Relaxed crystal structures

Ba3WO6 (P-1), relaxed in r2SCAN:
{"group": "P-1", "cell": {"a": 6.244, "b": 6.18, "c": 10.746, "alpha": 107.58, "beta": 87.93, "gamma": 60.02}, "sites": [["W", "1a", 0, 0, 0], ["W", "1f", 0.5, 0, 0.5], ["Ba", "2i", 0.3057, 0.4336, 0.2138], ["Ba", "2i", 0.6655, 0.7348, 0.1484], ["Ba", "2i", 0.874, 0.2592, 0.4015], ["O", "2i", 0.2749, 0.0294, 0.0544], ["O", "2i", 0.7771, 0.2777, 0.169], ["O", "2i", 0.0873, 0.7226, 0.0751], ["O", "2i", 0.8363, 0.7288, 0.3858], ["O", "2i", 0.349, 0.8345, 0.3851], ["O", "2i", 0.4494, 0.2231, 0.3965]]}

Ba3WO6 (R-3c), relaxed in r2SCAN:
{"group": "R-3c", "cell": {"a": 9.972, "c": 12.534}, "sites": [["W", "6b", 0, 0, 0], ["Ba", "18e", 0.3378, 0, 0.25], ["O", "36f", 0.1684, 0.0166, 0.087]]}

Ba2WO5 (I4mm), relaxed in r2SCAN:
{"group": "I4mm", "cell": {"a": 6.188, "c": 7.779}, "sites": [["W", "2a", 0, 0, 0.057], ["Ba", "4b", 0, 0.5, 0.3069], ["O", "2a", 0, 0, 0.2835], ["O", "8c", 0.2085, 0.2085, -0.0045]]}

Ba5W2O11 (P1), relaxed in r2SCAN:
{"group": "P1", "cell": {"a": 6.135, "b": 6.195, "c": 10.74, "alpha": 108.04, "beta": 88.58, "gamma": 60.56}, "sites": [["W", "1a", 0.957, 0.995, 0.992], ["W", "1a", 0.5322, 0.0004, 0.5006], ["Ba", "1a", 0.7476, 0.5354, 0.7657], ["Ba", "1a", 0.6756, 0.7234, 0.162], ["Ba", "1a", 0.3809, 0.2717, 0.8558], ["Ba", "1a", 0.9181, 0.2471, 0.3888], ["Ba", "1a", 0.1767, 0.7098, 0.5621], ["O", "1a", 0.6716, 0.9623, 0.9757], ["O", "1a", 0.9874, 0.2143, 0.1392], ["O", "1a", 0.2191, 0.7925, 0.8445], ["O", "1a", 0.0795, 0.7216, 0.0606], ["O", "1a", 0.7826, 0.2947, 0.934], ["O", "1a", 0.8564, 0.7162, 0.3943], ["O", "1a", 0.1915, 0.2922, 0.6151], ["O", "1a", 0.3655, 0.8473, 0.391], ["O", "1a", 0.689, 0.1647, 0.6203], ["O", "1a", 0.5071, 0.2003, 0.3925], ["O", "1a", 0.5594, 0.7995, 0.6155]]}

Ba3WO6 (R-3), relaxed in HSE06:
{"group": "R-3", "cell": {"a": 6.318, "c": 14.664}, "sites": [["W", "3a", 0, 0, 0], ["Ba", "3b", 0, 0, 0.5], ["Ba", "6c", 0, 0, 0.2405], ["O", "18f", 0.2194, 0.2692, 0.0763]]}
